Relaxed crystal structures

KNa2BN2 (I4/mmm), relaxed in HSE06:
{"group": "I4/mmm", "cell": {"a": 4.213, "c": 10.319}, "sites": [["K", "2a", 0, 0, 0], ["Na", "4d", 0, 0.5, 0.25], ["B", "2b", 0, 0, 0.5], ["N", "4e", 0, 0, 0.37]]}

KTaN2 (I-42d), relaxed in HSE06:
{"group": "I-42d", "cell": {"a": 5.837, "c": 8.674}, "sites": [["Ta", "4a", 0, 0, 0], ["K", "4b", 0, 0, 0.5], ["N", "8d", 0.1113, 0.25, 0.125]]}

KNbN2 (I-42d), relaxed in HSE06:
{"group": "I-42d", "cell": {"a": 5.831, "c": 8.62}, "sites": [["Nb", "4a", 0, 0, 0], ["K", "4b", 0, 0, 0.5], ["N", "8d", 0.112, 0.25, 0.125]]}

K2TiWN4 (I-4), relaxed in HSE06:
{"group": "I-4", "cell": {"a": 5.75, "c": 8.431}, "sites": [["W", "2a", 0, 0, 0], ["Ti", "2c", 0, 0.5, 0.25], ["K", "2b", 0, 0, 0.5], ["K", "2d", 0, 0.5, 0.75], ["N", "8g", 0.101, 0.2459, 0.1241]]}

KNaNb2N4 (I-4), relaxed in HSE06:
{"group": "I-4", "cell": {"a": 5.624, "c": 8.638}, "sites": [["Nb", "2a", 0, 0, 0], ["Nb", "2c", 0, 0.5, 0.25], ["K", "2b", 0, 0, 0.5], ["Na", "2d", 0, 0.5, 0.75], ["N", "8g", 0.1346, 0.2448, 0.1291]]}

KBeB2N3 (Cmcm), relaxed in HSE06:
{"group": "Cmcm", "cell": {"a": 7.813, "b": 4.529, "c": 10.434}, "sites": [["K", "4a", 0, 0, 0], ["Be", "4c", 0, 0.3426, 0.25], ["B", "8g", 0.1679, 0.8379, 0.25], ["N", "4c", 0, 0.696, 0.25], ["N", "8g", 0.1769, 0.1599, 0.25]]}

KTaWN4 (I-4), relaxed in HSE06:
{"group": "I-4", "cell": {"a": 5.833, "c": 8.627}, "sites": [["W", "2a", 0, 0, 0], ["Ta", "2c", 0, 0.5, 0.25], ["K", "2b", 0, 0, 0.5], ["N", "8g", 0.085, 0.2452, 0.1222]]}

K2ZrMoN4 (I-4), relaxed in r2SCAN:
{"group": "I-4", "cell": {"a": 5.861, "c": 8.621}, "sites": [["Mo", "2a", 0, 0, 0], ["Zr", "2c", 0, 0.5, 0.25], ["K", "2b", 0, 0, 0.5], ["K", "2d", 0, 0.5, 0.75], ["N", "8g", 0.1213, 0.233, 0.1201]]}

KNbN2 (P41212), relaxed in r2SCAN:
{"group": "P4_12_12", "cell": {"a": 6.012, "c": 8.234}, "sites": [["Nb", "4a", 0.2952, 0.2952, 0], ["K", "4a", 0.7193, 0.7193, 0], ["N", "8b", 0.2387, 0.1015, 0.184]]}

RbK3Nb4N8 (P-4), relaxed in HSE06:
{"group": "P-4", "cell": {"a": 5.877, "c": 8.636}, "sites": [["Nb", "1a", 0, 0, 0], ["Nb", "1d", 0.5, 0.5, 0.5], ["Nb", "2g", 0, 0.5, 0.2485], ["Rb", "1b", 0, 0, 0.5], ["K", "1c", 0.5, 0.5, 0], ["K", "2g", 0, 0.5, 0.7528], ["N", "4h", 0.1081, 0.2498, 0.1243], ["N", "4h", 0.6037, 0.7488, 0.6269]]}

KNbN2 (I-42d), relaxed in B3LYP:
{"group": "I-42d", "cell": {"a": 5.871, "c": 8.756}, "sites": [["Nb", "4a", 0, 0, 0], ["K", "4b", 0, 0, 0.5], ["N", "8d", 0.1098, 0.25, 0.125]]}

KNbN2 (Pbca), relaxed in HSE06:
{"group": "Pbca", "cell": {"a": 5.946, "b": 11.913, "c": 16.474}, "sites": [["K", "8c", 0.7376, -0.0065, 0.0632], ["K", "8c", 0.8147, 0.2636, 0.1882], ["Nb", "8c", 0.226, 0.0132, 0.1873], ["Nb", "8c", 0.2944, 0.2677, 0.062], ["N", "8c", 0.6068, 0.2715, 0.0294], ["N", "8c", 0.2057, 0.4152, 0.0972], ["N", "8c", 0.4235, 0.984, 0.2777], ["N", "8c", 0.2545, 0.1667, 0.1526]]}

KNbN2 (Pna21), relaxed in HSE06:
{"group": "Pna2_1", "cell": {"a": 6.054, "b": 8.189, "c": 5.966}, "sites": [["Nb", "4a", 0.047, 0.1256, 0], ["K", "4a", 0.4474, 0.1228, 0.4844], ["N", "4a", 0.0198, 0.0565, 0.3064], ["N", "4a", 0.3478, 0.1934, 0.9503]]}

KTaN2 (Pna21), relaxed in r2SCAN:
{"group": "Pna2_1", "cell": {"a": 6.048, "b": 8.199, "c": 5.974}, "sites": [["Ta", "4a", 0.0479, 0.1255, 0], ["K", "4a", 0.4497, 0.1229, 0.4848], ["N", "4a", 0.0202, 0.0573, 0.3075], ["N", "4a", 0.3504, 0.1921, 0.9492]]}
